Relaxed structures from a DFT study of Al(CH3)3 adsorbed on Al-terminated RuAl(100) precovered with 16.7 F per nm²

They can include metastable forms and reference structures, such as a clean host or a free molecule. Learned potentials proposed many of the starting structures, and made any amorphous part.

A slab (Al49C3F18H9Ru36), relaxed in rev-vdW-DF2 with the first 48 atoms held:
115
Lattice="10.7907 0 0 -4.1503 9.9606 0 0 0 30" pbc="T T F"
Al 0 0 6
Al 4.15 0.83 6
Al 8.3 1.66 6
Al 1.66 2.49 6
Al 5.81 3.32 6
Al -0.83 4.15 6
Al 3.32 4.98 6
Al 7.471 5.81 6
Al 0.83 6.64 6
Al 4.98 7.471 6
Al -1.66 8.3 6
Al 2.49 9.131 6
Ru 2.075 0.415 7.496
Ru 6.225 1.245 7.496
Ru -0.415 2.075 7.496
Ru 3.735 2.905 7.496
Ru 7.886 3.735 7.496
Ru 1.245 4.565 7.496
Ru 5.395 5.395 7.496
Ru -1.245 6.225 7.496
Ru 2.905 7.056 7.496
Ru 7.055 7.886 7.496
Ru 0.415 8.716 7.496
Ru 4.565 9.546 7.496
Al 0 0 8.993
Al 4.15 0.83 8.993
Al 8.3 1.66 8.993
Al 1.66 2.49 8.993
Al 5.81 3.32 8.993
Al -0.83 4.15 8.993
Al 3.32 4.98 8.993
Al 7.471 5.81 8.993
Al 0.83 6.64 8.993
Al 4.98 7.471 8.993
Al -1.66 8.3 8.993
Al 2.49 9.131 8.993
Ru 2.075 0.415 10.489
Ru 6.225 1.245 10.489
Ru -0.415 2.075 10.489
Ru 3.735 2.905 10.489
Ru 7.886 3.735 10.489
Ru 1.245 4.565 10.489
Ru 5.395 5.395 10.489
Ru -1.245 6.225 10.489
Ru 2.905 7.056 10.489
Ru 7.055 7.886 10.489
Ru 0.415 8.716 10.489
Ru 4.565 9.546 10.489
Al 10.738 0.022 11.851
Al 5.829 3.302 11.889
Al 3.308 5.005 11.864
Al -1.613 8.277 11.883
Al 8.282 1.674 11.984
Al 1.697 2.461 12.027
Al -0.79 4.138 12.025
Al 7.492 5.827 11.992
Al 0.834 6.622 11.994
Al 4.996 7.477 11.976
Al 2.45 9.162 12.041
Al 4.106 0.848 12.068
Ru 5.361 5.322 13.428
Ru 2.918 7.001 13.431
Ru 7.121 8.004 13.41
Ru 4.614 9.593 13.439
Ru 1.816 0.138 13.451
Ru 6.132 1.382 13.549
Ru -0.355 1.969 13.508
Ru 7.83 3.716 13.453
Ru 1.461 4.511 13.545
Ru -1.219 6.297 13.502
Ru 0.307 8.706 13.566
Ru 3.983 3.381 13.694
Al -0.84 4.175 14.713
Al 2.517 9.121 14.795
Al 7.504 5.859 14.913
Al 5.02 7.522 14.892
Al 8.333 1.622 15.023
Al 0.906 6.577 15.042
F 2.682 1.544 15.23
Al 4.276 0.614 15.293
Al 1.157 2.661 15.608
Al -1.412 8.073 15.652
Al 5.815 3.193 15.792
Al 3.326 4.847 15.867
F -2.913 9.238 15.987
F 4.383 6.341 16.125
F 6.816 4.76 16.174
F -2.634 6.862 16.34
F 7.345 2.396 16.386
F -0.316 3.765 16.368
F 2.009 5.981 16.395
F 5.6 8.396 16.408
F 9.181 0.865 16.516
F 4.979 1.668 16.542
F -0.153 7.036 16.476
F 2.525 9.108 16.491
F -0.591 9.469 16.56
F 2.254 3.565 16.686
F 0.75 1.474 16.916
F 4.623 4.049 16.89
Al 6.472 9.883 16.884
H 3.913 7.425 18.609
F 6.575 9.526 18.552
H 7.578 0.515 18.83
H 5.472 6.677 19.083
C 4.644 7.319 19.426
C 8.177 0.653 19.744
H 8.7 1.622 19.685
Al 5.294 9.105 20.019
H 4.148 6.809 20.267
H 7.481 0.704 20.596
H -3.46 8.424 21.467
H 0.36 0.208 21.65
C 6.532 9.177 21.561
H 5.991 8.975 22.499

A slab (Al49C3F18H9Ru36), relaxed in rev-vdW-DF2 with the first 48 atoms held:
115
Lattice="10.7907 0 0 -4.1503 9.9606 0 0 0 30" pbc="T T F"
Al 0 0 6
Al 4.15 0.83 6
Al 8.3 1.66 6
Al 1.66 2.49 6
Al 5.81 3.32 6
Al -0.83 4.15 6
Al 3.32 4.98 6
Al 7.471 5.81 6
Al 0.83 6.64 6
Al 4.98 7.471 6
Al -1.66 8.3 6
Al 2.49 9.131 6
Ru 2.075 0.415 7.496
Ru 6.225 1.245 7.496
Ru -0.415 2.075 7.496
Ru 3.735 2.905 7.496
Ru 7.886 3.735 7.496
Ru 1.245 4.565 7.496
Ru 5.395 5.395 7.496
Ru -1.245 6.225 7.496
Ru 2.905 7.056 7.496
Ru 7.055 7.886 7.496
Ru 0.415 8.716 7.496
Ru 4.565 9.546 7.496
Al 0 0 8.993
Al 4.15 0.83 8.993
Al 8.3 1.66 8.993
Al 1.66 2.49 8.993
Al 5.81 3.32 8.993
Al -0.83 4.15 8.993
Al 3.32 4.98 8.993
Al 7.471 5.81 8.993
Al 0.83 6.64 8.993
Al 4.98 7.471 8.993
Al -1.66 8.3 8.993
Al 2.49 9.131 8.993
Ru 2.075 0.415 10.489
Ru 6.225 1.245 10.489
Ru -0.415 2.075 10.489
Ru 3.735 2.905 10.489
Ru 7.886 3.735 10.489
Ru 1.245 4.565 10.489
Ru 5.395 5.395 10.489
Ru -1.245 6.225 10.489
Ru 2.905 7.056 10.489
Ru 7.055 7.886 10.489
Ru 0.415 8.716 10.489
Ru 4.565 9.546 10.489
Al 0.048 0.076 11.918
Al -0.875 4.077 11.913
Al 0.882 6.714 11.918
Al 4.93 7.401 11.913
Al 4.155 0.836 11.998
Al 8.331 1.635 11.991
Al 1.628 2.513 11.994
Al 5.807 3.316 12.001
Al 3.285 4.999 11.991
Al 2.524 9.11 11.994
Al 7.476 5.818 12.052
Al -1.666 8.291 12.053
Ru 6.288 1.204 13.441
Ru 3.673 2.947 13.441
Ru 1.1 4.662 13.447
Ru 4.71 9.449 13.447
Ru 2.077 0.438 13.508
Ru -0.42 2.079 13.523
Ru 7.893 3.711 13.505
Ru 5.37 5.393 13.505
Ru -0.962 6.032 13.485
Ru 2.91 7.053 13.523
Ru 6.768 8.073 13.486
Ru 0.436 8.726 13.508
F -2.493 7.051 14.89
Al 4.19 0.889 14.959
Al 5.768 3.257 14.955
Al 8.493 1.406 15.213
Al 1.465 2.74 15.207
Al 3.012 5.061 15.213
Al 2.795 9.047 15.208
Al 0.351 0.226 15.37
Al -1.19 3.92 15.392
Al 7.263 5.499 15.44
Al 0.905 7.053 15.371
Al 4.906 7.05 15.392
Al -1.457 8.605 15.426
F 4.977 2.072 16.134
F 7.165 0.615 16.198
F 2.792 3.531 16.198
F 9.699 0.43 16.352
F 1.269 1.44 16.43
F 8.684 2.701 16.445
F 0.261 3.712 16.356
F 6.376 4.169 16.397
F -2.036 5.181 16.429
F 4.133 5.735 16.445
F 1.647 5.798 16.352
F 6.395 6.754 16.429
F -0.585 7.353 16.411
F 4.155 8.309 16.357
F 1.671 8.367 16.434
F -2.948 8.929 16.413
F -0.565 9.946 16.447
H 6.2 1.114 18.635
H 3.375 2.817 18.638
H 1.814 2.003 18.947
H 2.045 9.303 18.876
H -0.872 7.705 19.019
H -2.399 8.633 18.99
Al 3.782 0.3 19.126
C 5.751 0.291 19.211
C 2.873 2.045 19.24
C -1.383 8.598 19.412
H 6.047 0.438 20.265
H 2.912 2.382 20.291
H -1.499 8.443 20.5

A slab (Al49C3F18H9Ru36), relaxed in rev-vdW-DF2 with the first 48 atoms held:
115
Lattice="10.7907 0 0 -4.1503 9.9606 0 0 0 30" pbc="T T F"
Al 0 0 6
Al 4.15 0.83 6
Al 8.3 1.66 6
Al 1.66 2.49 6
Al 5.81 3.32 6
Al -0.83 4.15 6
Al 3.32 4.98 6
Al 7.471 5.81 6
Al 0.83 6.64 6
Al 4.98 7.471 6
Al -1.66 8.3 6
Al 2.49 9.131 6
Ru 2.075 0.415 7.496
Ru 6.225 1.245 7.496
Ru -0.415 2.075 7.496
Ru 3.735 2.905 7.496
Ru 7.886 3.735 7.496
Ru 1.245 4.565 7.496
Ru 5.395 5.395 7.496
Ru -1.245 6.225 7.496
Ru 2.905 7.056 7.496
Ru 7.055 7.886 7.496
Ru 0.415 8.716 7.496
Ru 4.565 9.546 7.496
Al 0 0 8.993
Al 4.15 0.83 8.993
Al 8.3 1.66 8.993
Al 1.66 2.49 8.993
Al 5.81 3.32 8.993
Al -0.83 4.15 8.993
Al 3.32 4.98 8.993
Al 7.471 5.81 8.993
Al 0.83 6.64 8.993
Al 4.98 7.471 8.993
Al -1.66 8.3 8.993
Al 2.49 9.131 8.993
Ru 2.075 0.415 10.489
Ru 6.225 1.245 10.489
Ru -0.415 2.075 10.489
Ru 3.735 2.905 10.489
Ru 7.886 3.735 10.489
Ru 1.245 4.565 10.489
Ru 5.395 5.395 10.489
Ru -1.245 6.225 10.489
Ru 2.905 7.056 10.489
Ru 7.055 7.886 10.489
Ru 0.415 8.716 10.489
Ru 4.565 9.546 10.489
Al 10.736 0.021 11.851
Al 5.83 3.304 11.888
Al 3.309 5.005 11.865
Al -1.614 8.276 11.883
Al 8.28 1.672 11.984
Al 1.697 2.461 12.027
Al -0.792 4.139 12.024
Al 7.49 5.827 11.995
Al 0.835 6.624 11.993
Al 4.996 7.479 11.978
Al 2.452 9.162 12.042
Al 4.107 0.847 12.067
Ru 1.821 0.141 13.441
Ru 5.359 5.328 13.435
Ru 2.92 7 13.434
Ru 7.117 8.004 13.409
Ru 4.614 9.591 13.447
Ru 6.134 1.385 13.55
Ru -0.365 1.971 13.501
Ru 7.829 3.712 13.455
Ru 1.459 4.513 13.542
Ru -1.218 6.297 13.502
Ru 0.309 8.707 13.565
Ru 3.994 3.381 13.695
Al -0.842 4.176 14.712
Al 2.518 9.12 14.795
Al 7.507 5.86 14.915
Al 5.019 7.525 14.911
Al 8.339 1.611 15.038
Al 0.909 6.576 15.042
F 2.702 1.555 15.203
Al 4.283 0.606 15.301
Al 1.181 2.685 15.572
Al -1.403 8.068 15.642
Al 5.824 3.193 15.793
Al 3.335 4.853 15.861
F -2.921 9.241 15.902
F 6.83 4.757 16.177
F 4.38 6.351 16.152
F -2.632 6.875 16.34
F 7.35 2.391 16.394
F -0.302 3.774 16.359
F 2.009 5.976 16.394
F 5.617 8.384 16.441
F 9.181 0.852 16.544
F 4.979 1.67 16.542
F -0.147 7.039 16.477
F 2.498 9.121 16.491
F -0.615 9.472 16.56
F 2.269 3.563 16.68
F 0.759 1.476 16.842
F 4.633 4.054 16.887
Al 6.492 9.881 16.858
F 6.743 9.545 18.515
H 2.646 1.696 18.917
H -0.416 2.783 19.086
H 3.055 0.041 19.457
C 2.522 0.966 19.733
H 9.086 1.762 19.785
C -0.674 2.124 19.931
Al 0.606 0.618 20.136
H 3.021 1.377 20.625
H -0.674 2.744 20.842
H -3.324 8.32 21.385
H 5.793 8.937 21.512
C 6.856 9.223 21.53
H -3.709 9.63 22.529

A slab (Al49C3F18H9Ru36), relaxed in rev-vdW-DF2 with the first 48 atoms held:
115
Lattice="10.7907 0 0 -4.1503 9.9606 0 0 0 30" pbc="T T F"
Al 0 0 6
Al 4.15 0.83 6
Al 8.3 1.66 6
Al 1.66 2.49 6
Al 5.81 3.32 6
Al -0.83 4.15 6
Al 3.32 4.98 6
Al 7.471 5.81 6
Al 0.83 6.64 6
Al 4.98 7.471 6
Al -1.66 8.3 6
Al 2.49 9.131 6
Ru 2.075 0.415 7.496
Ru 6.225 1.245 7.496
Ru -0.415 2.075 7.496
Ru 3.735 2.905 7.496
Ru 7.886 3.735 7.496
Ru 1.245 4.565 7.496
Ru 5.395 5.395 7.496
Ru -1.245 6.225 7.496
Ru 2.905 7.056 7.496
Ru 7.055 7.886 7.496
Ru 0.415 8.716 7.496
Ru 4.565 9.546 7.496
Al 0 0 8.993
Al 4.15 0.83 8.993
Al 8.3 1.66 8.993
Al 1.66 2.49 8.993
Al 5.81 3.32 8.993
Al -0.83 4.15 8.993
Al 3.32 4.98 8.993
Al 7.471 5.81 8.993
Al 0.83 6.64 8.993
Al 4.98 7.471 8.993
Al -1.66 8.3 8.993
Al 2.49 9.131 8.993
Ru 2.075 0.415 10.489
Ru 6.225 1.245 10.489
Ru -0.415 2.075 10.489
Ru 3.735 2.905 10.489
Ru 7.886 3.735 10.489
Ru 1.245 4.565 10.489
Ru 5.395 5.395 10.489
Ru -1.245 6.225 10.489
Ru 2.905 7.056 10.489
Ru 7.055 7.886 10.489
Ru 0.415 8.716 10.489
Ru 4.565 9.546 10.489
Al 0.045 0.075 11.916
Al -0.874 4.077 11.914
Al 0.88 6.71 11.914
Al 4.929 7.4 11.917
Al 4.155 0.836 11.999
Al 8.334 1.634 11.99
Al 1.626 2.515 11.992
Al 5.806 3.316 12.001
Al 3.287 5 11.993
Al 2.525 9.11 11.991
Al 7.477 5.82 12.054
Al -1.668 8.29 12.054
Ru 6.29 1.203 13.44
Ru 3.669 2.946 13.441
Ru 4.708 9.453 13.448
Ru 2.072 0.44 13.501
Ru -0.416 2.078 13.527
Ru 7.895 3.707 13.5
Ru 1.102 4.663 13.452
Ru 5.375 5.394 13.508
Ru -0.958 6.033 13.488
Ru 2.899 7.055 13.521
Ru 6.766 8.078 13.491
Ru 0.439 8.719 13.503
F -2.498 7.055 14.898
Al 4.194 0.892 14.959
Al 5.764 3.252 14.952
Al 8.488 1.409 15.219
Al 1.471 2.748 15.219
Al 3.021 5.06 15.214
Al 2.791 9.058 15.208
Al 0.354 0.237 15.377
Al -1.188 3.919 15.388
Al 7.262 5.5 15.423
Al 0.91 7.059 15.386
Al 4.916 7.051 15.372
Al -1.457 8.608 15.435
F 4.978 2.074 16.132
F 7.169 0.615 16.215
F 2.794 3.539 16.216
F 4.167 8.315 16.329
F 9.701 0.439 16.356
F 1.277 1.446 16.44
F 8.684 2.707 16.446
F 0.26 3.718 16.361
F 6.383 4.169 16.381
F -2.039 5.181 16.421
F 4.139 5.749 16.443
F 1.655 5.8 16.356
F -0.582 7.351 16.413
F 1.68 8.371 16.442
F -2.956 8.932 16.415
F -0.573 9.933 16.394
F 6.402 6.744 16.474
H -1.771 6.643 18.724
H 5.4 9.186 18.788
H 5.011 4.769 18.923
H -2.18 8.361 18.992
H 6.716 4.283 19.118
H 4.13 7.965 19.067
Al 6.487 6.874 19.274
C -2.389 7.332 19.32
C 5.133 8.296 19.378
C 5.946 4.99 19.46
H -2.03 7.247 20.361
H 5.052 8.627 20.429
H 5.76 4.776 20.527

A slab (Al49C3F18H9Ru36), relaxed in rev-vdW-DF2 with the first 48 atoms held:
115
Lattice="10.7907 0 0 -4.1503 9.9606 0 0 0 30" pbc="T T F"
Al 0 0 6
Al 4.15 0.83 6
Al 8.3 1.66 6
Al 1.66 2.49 6
Al 5.81 3.32 6
Al -0.83 4.15 6
Al 3.32 4.98 6
Al 7.471 5.81 6
Al 0.83 6.64 6
Al 4.98 7.471 6
Al -1.66 8.3 6
Al 2.49 9.131 6
Ru 2.075 0.415 7.496
Ru 6.225 1.245 7.496
Ru -0.415 2.075 7.496
Ru 3.735 2.905 7.496
Ru 7.886 3.735 7.496
Ru 1.245 4.565 7.496
Ru 5.395 5.395 7.496
Ru -1.245 6.225 7.496
Ru 2.905 7.056 7.496
Ru 7.055 7.886 7.496
Ru 0.415 8.716 7.496
Ru 4.565 9.546 7.496
Al 0 0 8.993
Al 4.15 0.83 8.993
Al 8.3 1.66 8.993
Al 1.66 2.49 8.993
Al 5.81 3.32 8.993
Al -0.83 4.15 8.993
Al 3.32 4.98 8.993
Al 7.471 5.81 8.993
Al 0.83 6.64 8.993
Al 4.98 7.471 8.993
Al -1.66 8.3 8.993
Al 2.49 9.131 8.993
Ru 2.075 0.415 10.489
Ru 6.225 1.245 10.489
Ru -0.415 2.075 10.489
Ru 3.735 2.905 10.489
Ru 7.886 3.735 10.489
Ru 1.245 4.565 10.489
Ru 5.395 5.395 10.489
Ru -1.245 6.225 10.489
Ru 2.905 7.056 10.489
Ru 7.055 7.886 10.489
Ru 0.415 8.716 10.489
Ru 4.565 9.546 10.489
Al 10.738 0.022 11.851
Al 5.83 3.302 11.889
Al 3.308 5.005 11.863
Al -1.613 8.277 11.883
Al 8.282 1.674 11.984
Al 1.697 2.461 12.027
Al -0.79 4.138 12.025
Al 7.492 5.827 11.992
Al 0.834 6.622 11.994
Al 4.996 7.478 11.976
Al 2.45 9.162 12.041
Al 4.106 0.848 12.068
Ru 5.361 5.322 13.428
Ru 2.918 7.001 13.431
Ru 7.12 8.004 13.41
Ru 4.614 9.593 13.44
Ru 1.817 0.139 13.45
Ru 6.133 1.382 13.549
Ru -0.356 1.969 13.509
Ru 7.83 3.715 13.453
Ru 1.461 4.511 13.545
Ru -1.219 6.297 13.502
Ru 0.307 8.706 13.566
Ru 3.984 3.38 13.693
Al -0.84 4.175 14.713
Al 2.517 9.121 14.795
Al 7.504 5.859 14.914
Al 5.02 7.523 14.893
Al 8.334 1.621 15.025
Al 0.906 6.577 15.042
F 2.683 1.545 15.228
Al 4.276 0.612 15.293
Al 1.158 2.661 15.607
Al -1.411 8.072 15.65
Al 5.816 3.192 15.791
Al 3.326 4.847 15.865
F -2.915 9.239 15.976
F 4.382 6.341 16.124
F 6.817 4.759 16.174
F -2.635 6.864 16.341
F 7.346 2.395 16.387
F -0.315 3.764 16.368
F 2.009 5.981 16.395
F 5.599 8.396 16.409
F 9.183 0.865 16.52
F 4.979 1.667 16.541
F -0.153 7.036 16.476
F 2.523 9.105 16.491
F -0.595 9.469 16.56
F 2.254 3.565 16.685
F 0.753 1.473 16.915
F 4.623 4.049 16.887
Al 6.474 9.883 16.881
F 6.595 9.519 18.547
H 4.035 7.275 18.649
H 7.57 0.354 18.819
H 5.648 6.626 19.082
C 4.792 7.216 19.447
C 8.151 0.518 19.741
H 8.621 1.514 19.695
Al 5.345 9.039 20.023
H 4.351 6.675 20.299
H 7.442 0.525 20.586
H -3.372 8.48 21.469
H 0.358 0.247 21.639
C 6.583 9.191 21.559
H 6.055 8.969 22.5

A slab (Al49C3F18H9Ru36), relaxed in rev-vdW-DF2 with the first 48 atoms held:
115
Lattice="10.7907 0 0 -4.1503 9.9606 0 0 0 30" pbc="T T F"
Al 0 0 6
Al 4.15 0.83 6
Al 8.3 1.66 6
Al 1.66 2.49 6
Al 5.81 3.32 6
Al -0.83 4.15 6
Al 3.32 4.98 6
Al 7.471 5.81 6
Al 0.83 6.64 6
Al 4.98 7.471 6
Al -1.66 8.3 6
Al 2.49 9.131 6
Ru 2.075 0.415 7.496
Ru 6.225 1.245 7.496
Ru -0.415 2.075 7.496
Ru 3.735 2.905 7.496
Ru 7.886 3.735 7.496
Ru 1.245 4.565 7.496
Ru 5.395 5.395 7.496
Ru -1.245 6.225 7.496
Ru 2.905 7.056 7.496
Ru 7.055 7.886 7.496
Ru 0.415 8.716 7.496
Ru 4.565 9.546 7.496
Al 0 0 8.993
Al 4.15 0.83 8.993
Al 8.3 1.66 8.993
Al 1.66 2.49 8.993
Al 5.81 3.32 8.993
Al -0.83 4.15 8.993
Al 3.32 4.98 8.993
Al 7.471 5.81 8.993
Al 0.83 6.64 8.993
Al 4.98 7.471 8.993
Al -1.66 8.3 8.993
Al 2.49 9.131 8.993
Ru 2.075 0.415 10.489
Ru 6.225 1.245 10.489
Ru -0.415 2.075 10.489
Ru 3.735 2.905 10.489
Ru 7.886 3.735 10.489
Ru 1.245 4.565 10.489
Ru 5.395 5.395 10.489
Ru -1.245 6.225 10.489
Ru 2.905 7.056 10.489
Ru 7.055 7.886 10.489
Ru 0.415 8.716 10.489
Ru 4.565 9.546 10.489
Al 0.047 0.076 11.918
Al -0.875 4.077 11.912
Al 0.882 6.714 11.918
Al 4.93 7.401 11.913
Al 4.155 0.836 11.998
Al 8.331 1.635 11.991
Al 1.628 2.513 11.994
Al 5.807 3.316 12.001
Al 3.285 4.999 11.991
Al 2.523 9.109 11.994
Al 7.476 5.818 12.052
Al -1.666 8.291 12.053
Ru 6.289 1.204 13.441
Ru 3.673 2.947 13.441
Ru 1.1 4.662 13.447
Ru 4.71 9.449 13.447
Ru 2.076 0.439 13.508
Ru -0.42 2.079 13.523
Ru 7.893 3.711 13.505
Ru 5.37 5.393 13.505
Ru -0.961 6.032 13.486
Ru 2.91 7.052 13.523
Ru 6.768 8.073 13.485
Ru 0.436 8.726 13.508
F -2.493 7.051 14.89
Al 4.19 0.889 14.958
Al 5.768 3.257 14.955
Al 8.493 1.407 15.213
Al 1.465 2.739 15.207
Al 3.011 5.061 15.213
Al 2.796 9.047 15.208
Al 0.351 0.228 15.37
Al -1.19 3.92 15.392
Al 7.263 5.499 15.44
Al 4.906 7.049 15.392
Al 0.904 7.052 15.371
Al -1.457 8.606 15.427
F 4.979 2.071 16.134
F 7.166 0.615 16.199
F 2.792 3.53 16.197
F 9.699 0.431 16.352
F 1.27 1.44 16.433
F 8.684 2.701 16.445
F 0.261 3.711 16.357
F 6.376 4.169 16.397
F -2.035 5.181 16.429
F 4.133 5.734 16.445
F 1.646 5.798 16.353
F 6.395 6.754 16.429
F -0.585 7.355 16.415
F 4.156 8.309 16.357
F 1.671 8.367 16.432
F -2.949 8.929 16.41
F -0.565 9.947 16.446
H 6.264 0.891 18.639
H 3.622 2.863 18.637
H 1.982 2.19 18.87
H 1.949 9.1 18.95
H -1.12 7.787 18.974
H -2.552 8.853 19.039
Al 3.779 0.317 19.128
C 5.738 0.136 19.242
C 3.026 2.137 19.21
C -1.527 8.71 19.414
H 6.036 0.301 20.292
H 3.046 2.466 20.264
H -1.608 8.53 20.501

A slab (Al49C3F18H9Ru36), relaxed in rev-vdW-DF2 with the first 48 atoms held:
115
Lattice="10.7907 0 0 -4.1503 9.9606 0 0 0 30" pbc="T T F"
Al 0 0 6
Al 4.15 0.83 6
Al 8.3 1.66 6
Al 1.66 2.49 6
Al 5.81 3.32 6
Al -0.83 4.15 6
Al 3.32 4.98 6
Al 7.47 5.81 6
Al 0.83 6.64 6
Al 4.98 7.47 6
Al -1.66 8.3 6
Al 2.49 9.131 6
Ru 2.075 0.415 7.496
Ru 6.225 1.245 7.496
Ru -0.415 2.075 7.496
Ru 3.735 2.905 7.496
Ru 7.886 3.735 7.496
Ru 1.245 4.565 7.496
Ru 5.395 5.395 7.496
Ru -1.245 6.225 7.496
Ru 2.905 7.056 7.496
Ru 7.056 7.886 7.496
Ru 0.415 8.716 7.496
Ru 4.565 9.546 7.496
Al 0 0 8.993
Al 4.15 0.83 8.993
Al 8.3 1.66 8.993
Al 1.66 2.49 8.993
Al 5.81 3.32 8.993
Al -0.83 4.15 8.993
Al 3.32 4.98 8.993
Al 7.47 5.81 8.993
Al 0.83 6.64 8.993
Al 4.98 7.47 8.993
Al -1.66 8.3 8.993
Al 2.49 9.131 8.993
Ru 2.075 0.415 10.489
Ru 6.225 1.245 10.489
Ru -0.415 2.075 10.489
Ru 3.735 2.905 10.489
Ru 7.886 3.735 10.489
Ru 1.245 4.565 10.489
Ru 5.395 5.395 10.489
Ru -1.245 6.225 10.489
Ru 2.905 7.056 10.489
Ru 7.056 7.886 10.489
Ru 0.415 8.716 10.489
Ru 4.565 9.546 10.489
Al 0.048 0.076 11.918
Al -0.875 4.077 11.913
Al 0.882 6.714 11.918
Al 4.93 7.401 11.912
Al 4.154 0.837 11.998
Al 8.331 1.635 11.991
Al 1.628 2.513 11.994
Al 5.807 3.316 12.001
Al 3.285 4.999 11.991
Al 2.524 9.11 11.994
Al 7.476 5.818 12.052
Al -1.666 8.291 12.053
Ru 6.288 1.204 13.441
Ru 3.673 2.948 13.441
Ru 1.1 4.662 13.447
Ru 4.71 9.449 13.447
Ru 2.076 0.438 13.508
Ru -0.42 2.079 13.523
Ru 7.893 3.711 13.505
Ru 5.37 5.393 13.505
Ru -0.962 6.032 13.485
Ru 2.911 7.052 13.523
Ru 6.768 8.073 13.485
Ru 0.436 8.726 13.508
F -2.493 7.051 14.889
Al 4.19 0.89 14.959
Al 5.768 3.257 14.955
Al 8.493 1.406 15.213
Al 1.465 2.74 15.207
Al 3.012 5.061 15.213
Al 2.795 9.047 15.207
Al 0.351 0.227 15.37
Al -1.19 3.92 15.392
Al 7.263 5.499 15.44
Al 4.906 7.05 15.392
Al 0.905 7.052 15.37
Al -1.457 8.605 15.426
F 4.978 2.072 16.134
F 7.165 0.615 16.197
F 2.792 3.531 16.198
F 9.699 0.43 16.352
F 1.27 1.44 16.431
F 8.684 2.701 16.445
F 0.261 3.711 16.356
F 6.376 4.169 16.397
F -2.036 5.181 16.429
F 4.133 5.735 16.445
F 1.647 5.798 16.352
F 6.395 6.754 16.429
F -0.584 7.353 16.411
F 4.156 8.309 16.357
F 1.671 8.366 16.433
F -2.947 8.929 16.412
F -0.563 9.945 16.447
H 6.238 1.06 18.637
H 3.45 2.819 18.638
H 1.871 2.032 18.927
H 2.052 9.252 18.89
H -0.888 7.707 19.023
H -2.4 8.656 18.979
Al 3.805 0.292 19.124
C 5.773 0.249 19.217
C 2.927 2.054 19.232
C -1.388 8.608 19.409
H 6.067 0.399 20.271
H 2.96 2.387 20.284
H -1.516 8.458 20.496
